Relaxed point defects in AgIFH (Cmc21)

Each is one defect in a periodic cell, named by the atoms that it adds and removes. Nearby atoms may have rearranged, and its site needn't be the most stable one. Unless it was free, the lattice is the bulk crystal's, which may come from another functional.

O in place of one F atom (Ag12F11H12I12O, charge -1), loosely relaxed in r2SCAN+rVV10:
48
Lattice="4.4618 0 -8.6812 -6.6927 -8.4057 0 -6.6927 8.4057 0" pbc="T T T"
H -2.2 -8.167 -8.444
F -0.017 0.498 -7.861
I -2.144 -2.42 -7.751
Ag -4.43 -4.193 -7.657
O -8.701 0.768 -7.653
I -4.399 6.097 -7.731
Ag 0.135 -4.238 -7.593
I -6.609 -2.259 -7.623
F -4.338 0.547 -7.456
Ag -2.123 4.323 -7.521
H -8.87 0.189 -6.891
H -0.023 -0.105 -6.674
H -4.383 0.103 -6.548
F -0.037 -0.555 -5.767
Ag -2.165 -4.33 -5.619
I -4.391 -6.14 -5.507
Ag -6.558 -4.262 -5.542
Ag -4.395 4.285 -5.495
I -6.582 2.35 -5.368
I -2.184 2.397 -5.401
F -8.999 -0.647 -5.25
F -4.435 -0.502 -5.349
H -0.011 0.094 -4.505
H -8.919 -0.196 -4.405
H -4.454 -0.046 -4.397
F 0.011 0.525 -3.624
I -2.291 -2.381 -3.466
Ag -4.515 -4.263 -3.312
I -6.715 -2.381 -3.344
F -4.478 0.5 -3.266
I -4.512 6.136 -3.282
Ag -6.72 4.256 -3.206
Ag -2.329 4.278 -3.214
F -8.798 0.584 -3.083
H -0.117 -0.182 -2.276
H -4.49 -0.016 -2.26
H -8.83 0.165 -2.2
F -0.184 -0.591 -1.414
Ag -6.75 -4.335 -1.232
F -4.503 -0.542 -1.231
Ag -9.024 4.214 -1.241
I -4.47 -6.114 -1.108
I -2.287 2.287 -1.134
Ag -4.468 4.222 -1.099
I -6.726 2.411 -1.014
F -8.868 -0.519 -0.917
H -4.49 0.019 -0.138
H -8.842 -0.088 -0.024
